Relaxed point defects in NaGaP (C2/m)

Each is one defect in a periodic cell, named by the atoms that it adds and removes. Nearby atoms may have rearranged, and its site needn't be the most stable one. Unless it was free, the lattice is the bulk crystal's, which may come from another functional.

One Na vacancy (Ga18Na17P18, charge -1), relaxed in r2SCAN:
53
Lattice="-4.3601 5.8784 -8.241 4.3601 5.8784 8.241 7.3108 0 -8.2944" pbc="T T T"
Na 0.689 5.878 -12.012
Na 4.493 4.229 -11.88
Na 4.495 7.525 -11.882
P 1.998 3.933 -10.623
P 1.999 7.825 -10.624
P 5.405 1.987 -10.058
P 5.405 9.771 -10.057
P -1.486 5.879 -9.956
P 5.394 5.879 -9.843
Ga 2.938 5.879 -9.483
Ga 6.028 3.916 -8.606
Ga 6.028 7.841 -8.607
Ga -3.062 5.878 -7.886
Ga 3.1 1.96 -7.171
Ga 3.098 9.8 -7.171
Ga 3.008 5.879 -7.07
Ga -0.017 3.964 -6.96
Ga -0.018 7.795 -6.96
P 4.429 3.907 -6.563
P 4.428 7.853 -6.564
Na 6.402 5.881 -6.219
Na 6.447 9.788 -6.153
Na 6.446 1.97 -6.144
P 0.91 5.88 -5.811
Na 2.259 3.882 -4.533
Na 2.259 7.876 -4.533
Na 5.063 3.911 -3.742
Na 5.064 7.847 -3.743
Na 8.631 5.879 -3.513
Na 0.77 5.878 -2.387
P 6.282 5.879 -2.336
Na 0.871 1.942 -2.065
Na 0.871 9.813 -2.071
P 2.828 3.923 -1.684
P 2.828 7.834 -1.684
Ga 7.319 3.901 -1.329
Ga 7.319 7.857 -1.329
Ga 4.24 1.958 -1.138
Ga 4.175 5.878 -1.148
Ga 4.24 9.8 -1.138
Ga 10.409 5.88 -0.454
Ga 1.264 3.902 0.365
Ga 1.265 7.858 0.365
Ga 4.351 5.88 1.241
P 8.838 5.879 1.592
P 1.901 1.951 1.698
P 1.877 5.88 1.735
P 1.902 9.808 1.699
P 5.363 3.925 2.273
P 5.363 7.835 2.27
Na 2.986 3.894 3.44
Na 2.99 7.864 3.443
Na 6.589 5.884 3.702

One Ga vacancy (Ga17Na18P18, charge -1), relaxed in r2SCAN:
53
Lattice="-4.3601 5.8784 -8.241 4.3601 5.8784 8.241 7.3108 0 -8.2944" pbc="T T T"
Na 0.812 5.879 -12.16
Na 4.316 3.862 -11.809
Na 4.318 7.891 -11.808
P 1.954 3.907 -10.629
P 1.956 7.848 -10.628
P -1.301 5.877 -10.398
P 5.504 1.956 -10.075
P 5.388 5.877 -10.055
P 5.505 9.798 -10.074
Ga 2.939 5.877 -9.557
Ga 6.076 3.974 -8.633
Ga 6.076 7.781 -8.632
Ga 3.135 2.017 -7.23
Ga 3.136 9.739 -7.23
Ga -0.09 3.944 -7.054
Ga 3.048 5.876 -7.146
Ga -0.09 7.812 -7.054
P 4.464 3.934 -6.635
P 4.462 7.819 -6.635
Na 6.506 1.986 -6.273
Na 6.5 9.765 -6.263
Na 6.451 5.878 -6.133
P 0.98 5.878 -5.915
Na -1.547 5.878 -5.076
Na 2.016 3.781 -4.415
Na 2.012 7.977 -4.414
Na 4.941 3.88 -3.784
Na 4.939 7.875 -3.783
Na 8.606 5.874 -3.673
P 6.285 5.878 -2.424
Na 0.843 5.878 -2.192
P 2.793 3.892 -1.68
P 2.791 7.865 -1.68
Ga 7.286 3.897 -1.377
Ga 7.286 7.858 -1.378
Ga 4.188 1.872 -1.225
Ga 4.14 5.878 -1.221
Ga 4.187 9.883 -1.225
Na 1.073 1.622 -1.12
Na 1.071 10.142 -1.095
Ga 9.707 5.877 -0.608
Ga 1.353 3.994 0.448
Ga 1.351 7.76 0.448
Ga 4.398 5.878 1.135
P 8.849 5.878 1.54
P 1.951 5.878 1.742
P 1.934 2.184 1.891
P 1.931 9.571 1.89
P 5.41 3.909 2.077
P 5.409 7.847 2.079
Na 3.299 3.973 3.619
Na 6.529 5.878 3.568
Na 3.297 7.785 3.618

One Ga vacancy (Ga17Na18P18, charge -3), relaxed in r2SCAN:
53
Lattice="-4.3601 5.8784 -8.241 4.3601 5.8784 8.241 7.3108 0 -8.2944" pbc="T T T"
Na 0.804 5.879 -12.154
Na 4.271 3.852 -11.799
Na 4.271 7.905 -11.796
P 1.928 3.913 -10.584
P 1.929 7.842 -10.582
P -1.34 5.878 -10.441
P 5.408 1.974 -10.09
P 5.366 5.878 -10.072
P 5.409 9.781 -10.087
Ga 2.916 5.877 -9.546
Ga 6.031 3.921 -8.711
Ga 6.033 7.833 -8.71
Ga 3.126 1.937 -7.24
Ga 3.127 9.818 -7.239
Ga 3.051 5.878 -7.134
Ga -0.128 3.923 -7.049
Ga -0.129 7.832 -7.047
P 4.448 3.907 -6.643
P 4.449 7.85 -6.642
Na 6.516 1.867 -6.419
Na 6.516 9.889 -6.419
Na 6.413 5.879 -6.215
P 0.962 5.878 -5.901
Na -1.601 5.878 -5.11
Na 2.065 3.753 -4.455
Na 2.064 8.003 -4.455
Na 5.003 3.856 -3.813
Na 5 7.895 -3.812
Na 8.626 5.876 -3.613
P 6.261 5.878 -2.434
Na 0.824 5.877 -2.231
P 2.766 3.884 -1.695
P 2.767 7.87 -1.695
Ga 7.339 3.916 -1.384
Ga 7.338 7.84 -1.385
Ga 4.155 1.852 -1.232
Ga 4.132 5.877 -1.233
Ga 4.155 9.903 -1.234
Na 1.071 1.549 -1.002
Na 1.077 10.208 -0.995
Ga 10.411 5.878 -0.428
Ga 1.292 3.993 0.444
Ga 1.293 7.761 0.442
Ga 4.344 5.878 1.137
P 8.777 5.878 1.6
P 1.903 5.878 1.73
P 1.938 2.262 1.981
P 1.937 9.497 1.976
P 5.376 3.909 2.06
P 5.376 7.847 2.06
Na 6.584 5.878 3.492
Na 3.364 3.959 3.738
Na 3.358 7.797 3.73

One Ga vacancy (Ga17Na18P18, charge -2, atomic moments summing to 0.5 μB), relaxed in r2SCAN:
53
Lattice="-4.3601 5.8784 -8.241 4.3601 5.8784 8.241 7.3108 0 -8.2944" pbc="T T T"
Na 0.818 5.879 -12.157
Na 4.293 3.854 -11.803
Na 4.294 7.902 -11.802
P 1.942 3.909 -10.595
P 1.942 7.846 -10.593
P -1.328 5.879 -10.419
P 5.446 1.967 -10.074
P 5.369 5.878 -10.062
P 5.447 9.789 -10.073
Ga 2.923 5.877 -9.543
Ga 6.054 3.953 -8.673
Ga 6.054 7.802 -8.673
Ga 3.128 1.97 -7.238
Ga 3.128 9.786 -7.238
Ga -0.113 3.931 -7.051
Ga 3.047 5.878 -7.132
Ga -0.113 7.824 -7.05
P 4.453 3.914 -6.636
P 4.452 7.841 -6.636
Na 6.511 1.921 -6.362
Na 6.508 9.834 -6.356
Na 6.428 5.878 -6.172
P 0.963 5.877 -5.902
Na -1.592 5.878 -5.113
Na 2.066 3.763 -4.453
Na 2.065 7.991 -4.454
Na 4.979 3.861 -3.794
Na 4.977 7.891 -3.794
Na 8.62 5.877 -3.635
P 6.273 5.878 -2.431
Na 0.823 5.876 -2.246
P 2.771 3.886 -1.692
P 2.77 7.868 -1.693
Ga 7.322 3.915 -1.381
Ga 7.321 7.841 -1.382
Ga 4.163 1.863 -1.228
Ga 4.129 5.878 -1.232
Ga 4.163 9.893 -1.229
Na 1.049 1.576 -1.045
Na 1.054 10.186 -1.036
Ga 10.134 5.878 -0.491
Ga 1.317 3.999 0.442
Ga 1.317 7.756 0.441
Ga 4.367 5.877 1.133
P 8.817 5.878 1.563
P 1.925 5.878 1.735
P 1.934 2.231 1.939
P 1.932 9.526 1.936
P 5.389 3.91 2.068
P 5.389 7.845 2.067
Na 6.574 5.878 3.518
Na 3.342 3.965 3.697
Na 3.338 7.79 3.692

One P vacancy (Ga18Na18P17, charge +1), relaxed in r2SCAN:
53
Lattice="-4.3601 5.8784 -8.241 4.3601 5.8784 8.241 7.3108 0 -8.2944" pbc="T T T"
Na 0.825 5.877 -12.069
Na 4.371 4.077 -11.785
Na 4.371 7.677 -11.784
P 1.975 3.913 -10.592
P 1.975 7.84 -10.59
P 5.381 1.957 -10.037
P 5.382 9.798 -10.036
P -1.494 5.876 -9.931
P 5.418 5.876 -9.931
Ga 2.908 5.876 -9.474
Ga 5.93 3.878 -8.598
Ga 5.928 7.874 -8.599
Ga -3.058 5.876 -7.891
Ga 3.114 1.941 -7.148
Ga -0.025 3.638 -7.118
Ga -0.024 8.113 -7.115
Ga 3.114 9.812 -7.147
Ga 2.953 5.877 -7.045
P 4.403 3.93 -6.603
P 4.403 7.824 -6.602
Na 6.464 1.993 -6.203
Na 6.391 5.875 -6.217
Na 6.464 9.76 -6.203
Na -0.749 5.875 -5.127
Na 2.201 4.069 -4.615
Na 2.201 7.686 -4.616
Na 5.033 3.9 -3.781
Na 5.033 7.849 -3.782
Na 8.567 5.876 -3.516
P 6.242 5.876 -2.329
Na 0.855 1.958 -2.185
Na 0.855 9.795 -2.184
P 2.826 3.913 -1.721
Na 0.863 5.878 -1.721
P 2.827 7.841 -1.722
Ga 4.21 1.942 -1.258
Ga 7.276 3.935 -1.301
Ga 7.274 7.818 -1.301
Ga 4.211 9.81 -1.259
Ga 4.17 5.877 -1.147
Ga 10.39 5.878 -0.436
Ga 1.265 3.851 0.432
Ga 1.263 7.902 0.432
Ga 4.326 5.876 1.259
P 8.868 5.876 1.612
P 1.865 5.877 1.74
P 1.969 1.924 1.76
P 1.969 9.827 1.759
P 5.384 3.95 2.369
P 5.383 7.804 2.368
Na 2.977 3.944 3.492
Na 2.976 7.809 3.492
Na 6.735 5.877 3.721

One P vacancy (Ga18Na18P17, charge -1), relaxed in r2SCAN:
53
Lattice="-4.3601 5.8784 -8.241 4.3601 5.8784 8.241 7.3108 0 -8.2944" pbc="T T T"
Na 0.72 5.875 -12.022
Na 4.284 4.028 -11.767
Na 4.288 7.723 -11.765
P 1.924 3.93 -10.569
P 1.925 7.821 -10.57
P 5.406 1.958 -10.088
P 5.405 9.795 -10.089
P 5.367 5.876 -9.979
P -1.542 5.875 -9.928
Ga 2.915 5.875 -9.33
Ga 6.041 3.886 -8.664
Ga 6.041 7.866 -8.664
Ga -3.105 5.877 -7.897
Ga 3.154 1.978 -7.174
Ga 3.154 9.776 -7.175
Ga -0.039 3.953 -6.989
Ga -0.046 7.81 -6.992
Ga 3.079 5.874 -6.826
P 4.575 3.866 -6.68
P 4.573 7.887 -6.682
Na 6.445 1.92 -6.185
Na 6.451 5.878 -6.213
Na 6.445 9.834 -6.19
Na -1.009 5.877 -4.923
Na 2.149 4.16 -4.624
Na 2.151 7.591 -4.625
Na 5.012 3.892 -3.816
Na 5.013 7.86 -3.816
Na 8.651 5.878 -3.543
P 6.28 5.877 -2.399
Na 0.876 1.998 -2.162
Na 0.875 9.751 -2.164
Na 0.819 5.875 -1.809
P 2.849 3.929 -1.689
P 2.849 7.822 -1.689
Ga 7.283 3.919 -1.333
Ga 7.283 7.834 -1.331
Ga 4.193 1.951 -1.17
Ga 4.22 5.876 -1.152
Ga 4.193 9.8 -1.166
Ga 10.381 5.877 -0.469
Ga 1.268 3.908 0.366
Ga 1.268 7.844 0.366
Ga 4.397 5.877 1.257
P 8.829 5.877 1.598
P 1.859 1.955 1.737
P 1.924 5.876 1.745
P 1.86 9.798 1.735
P 5.416 3.874 2.32
P 5.415 7.879 2.319
Na 3.02 3.89 3.443
Na 3.02 7.865 3.441
Na 6.627 5.878 3.71

One P vacancy (Ga18Na18P17, charge -3), relaxed in r2SCAN:
53
Lattice="-4.3601 5.8784 -8.241 4.3601 5.8784 8.241 7.3108 0 -8.2944" pbc="T T T"
Na 0.707 5.92 -12.078
Na 4.204 3.908 -11.858
Na 4.277 7.869 -11.754
P 1.88 3.933 -10.603
P 1.923 7.828 -10.556
P 5.351 5.87 -10.072
P 5.331 9.859 -10.133
P -1.547 5.908 -9.944
Ga 2.943 5.869 -9.53
Ga 6.071 3.834 -8.749
Ga 6.031 7.87 -8.722
Ga -3.065 6.009 -7.842
Ga 3.103 2.016 -7.172
Ga 3.148 5.858 -7.121
Ga 3.159 9.757 -7.136
Ga 0.013 3.945 -7.01
Ga 0.028 7.821 -6.93
P 4.514 7.786 -6.607
P 4.461 3.95 -6.54
Na 6.627 5.833 -6.541
Na 6.518 2.042 -6.393
Na 6.43 9.785 -6.368
P 1.053 5.868 -5.932
Na -1.262 5.818 -4.685
Na 2.277 3.857 -4.568
Na 2.297 7.808 -4.44
Na 5.212 7.764 -3.856
Na 5.118 3.961 -3.786
Na 8.397 5.798 -3.618
P 6.207 5.882 -2.199
P 9.644 7.742 -2.076
Na 0.778 2.059 -1.982
Na 0.852 5.811 -1.854
P 2.914 3.886 -1.79
Na 0.832 9.774 -1.827
P 2.813 7.814 -1.602
Ga 7.287 3.919 -1.282
Ga 7.309 7.852 -1.334
Ga 4.146 9.795 -1.16
Ga 4.198 1.975 -1.111
Ga 4.146 5.841 -1.022
Ga 10.325 5.938 -0.557
Ga 1.594 4.206 0.585
Ga 1.251 7.756 0.561
Ga 4.165 5.766 1.392
P 8.846 5.908 1.563
P 1.888 9.914 1.678
P 2.014 1.981 1.997
P 5.341 7.829 2.211
P 5.483 3.866 2.299
Na 2.851 7.69 3.228
Na 3.157 4.042 3.559
Na 6.52 5.917 3.732

One P vacancy (Ga18Na18P17, charge -2, atomic moments summing to 0.5 μB), loosely relaxed in r2SCAN:
53
Lattice="-4.3601 5.8784 -8.241 4.3601 5.8784 8.241 7.3108 0 -8.2944" pbc="T T T"
Na 0.72 5.886 -12.049
Na 4.25 3.871 -11.805
Na 4.257 7.895 -11.795
P 1.896 3.921 -10.585
P 1.91 7.835 -10.57
P 5.324 1.921 -10.144
P 5.359 5.883 -10.075
P 5.337 9.841 -10.115
P -1.544 5.885 -9.934
Ga 2.936 5.875 -9.541
Ga 6.045 3.893 -8.702
Ga 6.026 7.864 -8.707
Ga -3.089 5.903 -7.89
Ga 3.134 2.022 -7.121
Ga 3.149 5.874 -7.136
Ga 3.146 9.74 -7.117
Ga 0.033 3.93 -6.98
Ga 0.039 7.828 -6.961
P 4.517 3.976 -6.581
P 4.529 7.781 -6.61
Na 6.733 5.873 -6.43
Na 6.466 1.994 -6.32
Na 6.453 9.778 -6.314
P 1.047 5.873 -5.93
Na -1.319 5.871 -4.757
Na 2.312 3.916 -4.515
Na 2.336 7.806 -4.487
Na 5.231 7.757 -3.854
Na 5.164 3.99 -3.796
Na 8.448 5.872 -3.443
Na 0.793 1.993 -2.095
P 6.192 5.884 -2.141
Na 0.814 9.774 -2.08
Na 0.84 5.863 -1.997
P 2.849 3.906 -1.683
P 2.821 7.833 -1.64
Ga 7.283 3.905 -1.262
Ga 7.287 7.864 -1.27
Ga 4.184 1.968 -1.123
Ga 4.168 9.788 -1.136
Ga 4.12 5.87 -0.979
Ga 10.341 5.896 -0.502
Ga 1.37 4.064 0.427
Ga 1.278 7.773 0.413
Ga 4.24 5.842 1.433
P 8.842 5.884 1.597
P 1.91 9.837 1.732
P 1.941 1.964 1.793
P 5.441 3.871 2.323
P 5.4 7.865 2.299
Na 2.877 7.664 3.267
Na 2.977 4.079 3.394
Na 6.584 5.89 3.715

One interstitial Na atom (Ga18Na19P18, charge +1), relaxed in r2SCAN:
55
Lattice="-4.3601 5.8784 -8.241 4.3601 5.8784 8.241 7.3108 0 -8.2944" pbc="T T T"
Na 0.758 5.861 -12.037
Na 4.248 3.958 -11.775
Na 4.261 7.83 -11.738
P 1.908 7.837 -10.577
P 1.916 3.913 -10.525
P 5.484 1.961 -10.092
P -1.583 5.942 -9.959
P 5.386 5.881 -10.022
P 5.385 9.791 -10.02
Ga 2.919 5.887 -9.528
Ga 6.043 3.942 -8.666
Ga 6.009 7.835 -8.646
Ga -3.116 5.904 -7.87
Ga 3.238 1.961 -7.114
Ga 3.107 5.892 -7.145
Ga 3.107 9.786 -7.143
Ga 0.013 7.837 -6.985
Ga -0.046 4.03 -6.943
P 4.511 3.944 -6.623
P 4.457 7.838 -6.603
Na 6.457 1.963 -6.184
Na 6.44 5.915 -6.197
Na 6.438 9.764 -6.197
P 1.024 5.907 -5.913
Na -1.339 5.903 -4.753
Na 2.306 3.939 -4.562
Na 2.276 7.845 -4.483
Na 5.125 3.936 -3.8
Na 5.094 7.845 -3.78
Na 8.608 5.84 -3.532
Na 0.859 1.961 -2.272
P 6.274 5.886 -2.287
Na 0.835 5.873 -2.116
Na 0.835 9.8 -2.116
P 2.778 3.856 -1.718
P 2.788 7.835 -1.653
Ga 7.278 3.911 -1.285
Ga 7.539 7.838 -1.33
Ga 4.081 5.696 -1.155
Ga 4.079 9.977 -1.156
Ga 4.193 1.96 -1.138
Ga 10.401 5.857 -0.426
Na 5.214 7.837 -0.329
Ga 1.245 3.891 0.371
Ga 1.255 7.837 0.371
Ga 4.314 5.769 1.298
P 8.871 5.857 1.619
P 1.903 1.957 1.736
P 1.877 5.85 1.745
P 1.877 9.823 1.747
P 5.383 3.892 2.327
P 5.401 7.84 2.308
Na 2.992 7.833 3.394
Na 3.019 3.889 3.489
Na 6.664 5.865 3.675

One interstitial Ga atom (Ga19Na18P18, charge +1), relaxed in r2SCAN:
55
Lattice="-4.3601 5.8784 -8.241 4.3601 5.8784 8.241 7.3108 0 -8.2944" pbc="T T T"
Na 0.654 5.968 -11.965
Na 4.351 7.784 -11.809
Na 4.325 3.916 -11.735
P 1.974 7.83 -10.659
P 1.966 3.924 -10.595
P 5.487 9.798 -10.138
P 5.455 1.963 -10.011
P 5.454 5.877 -10.012
P -1.476 5.903 -9.844
Ga 2.981 5.882 -9.561
Ga 6.102 7.861 -8.696
Ga 6.059 3.921 -8.632
Ga -2.994 5.875 -7.824
Ga 3.034 9.799 -7.504
Ga 3.133 1.974 -7.162
Ga 3.129 5.869 -7.164
Ga 0.063 3.922 -7.016
Ga 0.084 7.8 -6.999
P 4.467 7.895 -6.684
P 4.508 3.924 -6.637
Na 6.472 1.931 -6.204
Na 6.478 5.909 -6.204
Na 6.562 9.798 -6.192
P 1.072 5.856 -5.977
Ga 3.703 9.8 -5.038
Na -1.232 5.836 -4.733
Na 2.205 3.928 -4.438
Na 1.934 7.694 -4.256
Na 5.055 3.922 -3.815
Na 5.024 7.76 -3.722
Na 8.707 5.932 -3.568
P 6.333 5.889 -2.414
Na 0.962 9.804 -1.94
Na 0.903 2.013 -1.842
Na 0.9 5.822 -1.847
P 2.91 3.921 -1.651
Ga 7.386 3.92 -1.589
P 2.883 7.816 -1.603
Ga 7.34 7.84 -1.317
Ga 4.244 9.799 -1.153
Ga 4.272 1.988 -1.145
Ga 4.27 5.854 -1.141
Ga 10.459 5.856 -0.454
Ga 1.342 3.919 0.436
Ga 1.367 7.841 0.414
Ga 4.448 5.919 1.245
P 8.826 5.824 1.555
P 1.975 1.955 1.774
P 1.978 5.881 1.772
P 1.987 9.797 1.767
P 5.513 3.919 2.252
P 5.433 7.869 2.263
Na 3.13 3.917 3.435
Na 3.126 7.878 3.507
Na 6.288 6.028 3.983

One interstitial Ga atom (Ga19Na18P18, charge +3), loosely relaxed in r2SCAN:
55
Lattice="-4.3601 5.8784 -8.241 4.3601 5.8784 8.241 7.3108 0 -8.2944" pbc="T T T"
Na 0.736 5.96 -12.12
Na 4.312 3.985 -11.769
Na 4.238 7.838 -11.801
P 1.915 3.964 -10.679
P 1.913 7.837 -10.597
P 5.298 1.957 -9.981
P 5.406 5.888 -10.044
P 5.406 9.787 -10.044
P -1.509 5.869 -9.848
Ga 2.943 5.901 -9.595
Ga 6.017 3.939 -8.683
Ga 6.003 7.837 -8.679
Ga -3.097 5.912 -7.856
Ga 3.1 5.902 -7.22
Ga 3.1 9.769 -7.219
Ga -0.027 7.837 -7.015
Ga 3.22 1.96 -6.929
Ga -0.056 4.029 -6.885
P 4.444 3.93 -6.68
P 4.466 7.835 -6.668
Na 6.461 1.955 -6.316
Na 6.447 5.88 -6.199
Na 6.442 9.799 -6.193
P 1.03 5.906 -6.019
Na -1.273 5.938 -4.713
Na 2.242 7.83 -4.532
Na 2.275 4.09 -4.444
Na 5.1 3.839 -3.881
Na 5.065 7.844 -3.87
Na 8.67 5.811 -3.527
P 6.272 5.836 -2.438
Na 0.83 1.961 -2.128
Na 0.845 5.884 -1.98
Na 0.847 9.791 -1.982
P 2.85 7.838 -1.715
P 2.853 3.928 -1.607
Ga 7.259 7.838 -1.48
Ga 7.303 3.896 -1.354
Ga 4.198 5.836 -1.258
Ga 4.198 9.841 -1.26
Ga 4.228 1.959 -1.147
Ga 10.377 5.856 -0.44
Ga 5.236 7.84 0.101
Ga 1.262 3.889 0.384
Ga 1.26 7.836 0.355
Ga 4.307 5.769 1.357
P 8.801 5.866 1.562
P 1.923 5.862 1.714
P 1.919 9.813 1.711
P 1.905 1.962 1.752
P 5.392 3.888 2.225
P 5.41 7.84 2.553
Na 2.904 7.841 3.437
Na 3.089 3.865 3.53
Na 6.635 5.712 3.8

One interstitial Ga atom (Ga19Na18P18, charge -1), loosely relaxed in r2SCAN:
55
Lattice="-4.3601 5.8784 -8.241 4.3601 5.8784 8.241 7.3108 0 -8.2944" pbc="T T T"
Na 0.723 5.864 -12.061
Na 4.08 7.839 -11.859
Na 4.197 3.866 -11.745
P 1.783 3.873 -10.579
P 1.84 7.845 -10.561
P 5.259 5.851 -10.142
P 5.257 9.831 -10.138
P 5.378 1.965 -9.901
P -1.528 5.866 -9.899
Ga 2.829 5.835 -9.57
Ga 5.816 7.84 -8.876
Ga 5.987 3.953 -8.669
Ga -3.054 5.78 -7.851
Ga 3.053 5.883 -7.179
Ga 3.055 9.798 -7.173
Ga 3.11 1.965 -7.15
Ga 0.014 3.961 -6.867
Ga 0.051 7.839 -6.949
P 4.409 7.84 -6.827
P 4.431 3.938 -6.615
Na 6.455 5.874 -6.554
Na 6.456 9.819 -6.546
Na 6.396 1.966 -6.334
P -2.314 4.065 -6.229
P 1.074 5.925 -5.829
Ga 8.31 7.837 -5.62
Na -1.315 6.034 -4.69
Na 2.27 3.871 -4.488
Na 2.585 7.824 -4.409
Na 5.669 7.835 -4.228
Na 5.077 3.969 -3.814
Na 8.542 5.931 -3.496
P 6.141 5.939 -2.323
Na 0.8 5.836 -2.204
Na 0.807 9.838 -2.23
Na 0.895 1.964 -1.659
P 2.831 3.938 -1.656
P 2.729 7.837 -1.501
Ga 7.187 3.971 -1.322
Ga 7.199 7.847 -1.284
Ga 4.154 1.963 -1.106
Ga 4.145 5.887 -1.015
Ga 4.147 9.791 -1.026
Ga 10.345 5.854 -0.429
Ga 0.994 7.845 0.166
Ga 1.309 4.014 0.399
Ga 4.376 5.834 1.382
P 1.858 1.955 1.63
P 8.792 5.87 1.624
P 2.046 5.73 2.02
P 5.411 7.839 2.288
P 5.439 3.87 2.422
Na 3.045 3.747 3.551
Na 6.639 5.931 3.75
Na 3.465 7.806 4.008

One interstitial Ga atom (Ga19Na18P18, charge -3), loosely relaxed in r2SCAN:
55
Lattice="-4.3601 5.8784 -8.241 4.3601 5.8784 8.241 7.3108 0 -8.2944" pbc="T T T"
Na 0.714 5.875 -12.187
Na 3.844 7.782 -12.154
Na 4.116 3.782 -11.843
P 1.744 7.817 -10.587
P 5.05 5.876 -10.442
P 5.443 2.081 -9.893
P -1.551 5.869 -9.872
Ga 2.756 5.791 -9.681
Ga 5.507 7.839 -9.315
Ga 6.067 4.597 -8.382
Ga -3.008 5.81 -7.781
Ga 6.656 6.983 -7.438
Ga 3.091 9.888 -7.303
Ga 3.205 2.01 -7.151
Ga 3.065 5.871 -7.248
Ga 0.058 7.878 -6.956
P 4.35 7.88 -6.959
Na 6.378 1.998 -6.946
Ga 0.105 3.987 -6.891
Na 6.551 9.863 -6.693
P 4.438 3.994 -6.529
P -2.229 3.963 -6.202
P 1.112 5.975 -5.881
Na 6.974 4.926 -5.495
Na -1.27 6.036 -4.741
Na 5.607 7.759 -4.46
Na 2.096 3.986 -4.36
Na 2.498 7.883 -4.267
Na 4.8 3.855 -3.689
Na 8.74 6.158 -3.427
P 6.176 5.953 -2.499
P 6.069 9.696 -2.456
P 9.463 3.906 -2.196
Na 0.694 6.021 -1.82
Na 0.694 9.694 -1.663
Na 0.874 2.047 -1.575
P 2.841 4.006 -1.611
Ga 7.135 3.965 -1.464
P 2.779 7.843 -1.318
Ga 7.243 7.871 -1.319
Ga 4.093 1.973 -1.107
Ga 4.155 9.799 -1.06
Ga 4.247 5.935 -1.037
Ga 10.276 5.811 -0.619
Ga 1.414 4.126 0.491
Ga 1.631 7.847 0.897
Ga 4.556 5.865 1.391
P 8.811 5.877 1.557
P 1.888 2.01 1.696
P 2.312 5.929 2.115
P 5.547 7.883 2.31
P 5.553 3.875 2.355
Na 3.178 3.781 3.527
Na 3.417 7.973 3.828
Na 6.537 5.906 3.881

One interstitial Ga atom (Ga19Na18P18, charge +2, atomic moments summing to 0.6 μB), relaxed in r2SCAN:
55
Lattice="-4.3601 5.8784 -8.241 4.3601 5.8784 8.241 7.3108 0 -8.2944" pbc="T T T"
Na 0.74 5.938 -12.082
Na 4.293 3.957 -11.761
Na 4.242 7.841 -11.789
P 1.917 3.951 -10.633
P 1.914 7.84 -10.585
P 5.367 1.959 -10.015
P 5.394 5.887 -10.039
P 5.395 9.79 -10.035
P -1.532 5.904 -9.892
Ga 2.93 5.896 -9.574
Ga 6.029 3.941 -8.678
Ga 5.996 7.837 -8.668
Ga -3.097 5.916 -7.872
Ga 3.106 5.899 -7.196
Ga 3.109 9.779 -7.193
Ga 3.25 1.961 -7.023
Ga -0.008 7.837 -7.013
Ga -0.061 4.051 -6.929
P 4.48 3.943 -6.649
P 4.463 7.838 -6.641
Na 6.469 1.966 -6.283
Na 6.444 5.895 -6.182
Na 6.444 9.781 -6.178
P 1.028 5.909 -5.984
Na -1.296 5.921 -4.729
Na 2.29 4.039 -4.487
Na 2.247 7.831 -4.516
Na 5.105 3.867 -3.843
Na 5.069 7.833 -3.817
Na 8.654 5.834 -3.518
P 6.279 5.848 -2.389
Na 0.837 1.959 -2.199
Na 0.836 5.869 -2.016
Na 0.838 9.8 -2.012
P 2.804 7.835 -1.711
P 2.829 3.894 -1.649
Ga 7.32 7.839 -1.399
Ga 7.291 3.904 -1.33
Ga 4.159 5.823 -1.233
Ga 4.156 9.852 -1.236
Ga 4.209 1.96 -1.149
Ga 10.391 5.86 -0.434
Ga 5.22 7.838 0.028
Ga 1.261 3.886 0.368
Ga 1.244 7.836 0.359
Ga 4.298 5.746 1.313
P 8.844 5.859 1.594
P 1.911 1.962 1.744
P 1.902 5.862 1.718
P 1.902 9.814 1.715
P 5.39 3.885 2.257
P 5.423 7.837 2.475
Na 2.941 7.837 3.405
Na 3.069 3.877 3.516
Na 6.651 5.751 3.752

One interstitial P atom (Ga18Na18P19, charge +1), relaxed in r2SCAN:
55
Lattice="-4.3601 5.8784 -8.241 4.3601 5.8784 8.241 7.3108 0 -8.2944" pbc="T T T"
Na 0.757 5.848 -12.039
Na 4.153 7.832 -11.756
Na 4.264 3.809 -11.665
P 1.861 3.891 -10.549
P 1.835 7.841 -10.537
P 5.323 5.866 -10.064
P 5.324 9.808 -10.066
P 5.404 1.96 -9.868
P -1.563 5.852 -9.848
Ga 2.846 5.861 -9.538
Ga 5.835 7.837 -8.752
Ga 5.95 3.956 -8.622
Ga -3.188 5.842 -7.92
Ga 3.035 5.868 -7.153
Ga 3.035 9.809 -7.151
Ga 3.149 1.963 -7.127
Ga 0.078 3.882 -6.926
Ga -0.013 7.839 -6.929
P 4.396 7.838 -6.749
P 4.443 3.945 -6.596
Na 6.428 5.897 -6.374
Na 6.427 9.788 -6.376
Na 6.376 1.957 -6.236
P 0.995 5.883 -5.842
P 8.432 7.842 -5.555
Na -1.451 5.907 -4.812
Na 2.328 3.892 -4.481
Na 2.476 7.843 -4.547
Na 5.515 7.843 -4.087
Na 5.122 3.956 -3.803
Na 8.618 5.984 -3.426
Na 0.817 5.863 -2.391
Na 0.818 9.818 -2.394
P 6.219 5.908 -2.309
Na 0.903 1.968 -1.81
P 2.815 7.838 -1.656
P 2.798 3.954 -1.605
Ga 7.207 3.94 -1.295
Ga 7.227 7.837 -1.249
Ga 4.134 1.964 -1.083
Ga 4.168 5.895 -1.079
Ga 4.166 9.784 -1.081
Ga 10.306 5.843 -0.384
Ga 1.138 7.841 0.076
Ga 1.175 3.961 0.324
Ga 4.437 5.921 1.315
P 8.799 5.858 1.644
P 1.815 1.96 1.694
P 1.981 5.991 1.825
P 1.983 9.693 1.825
P 5.461 7.841 2.317
P 5.352 3.919 2.398
Na 2.905 3.897 3.427
Na 6.687 5.91 3.755
Na 3.51 7.823 4.01
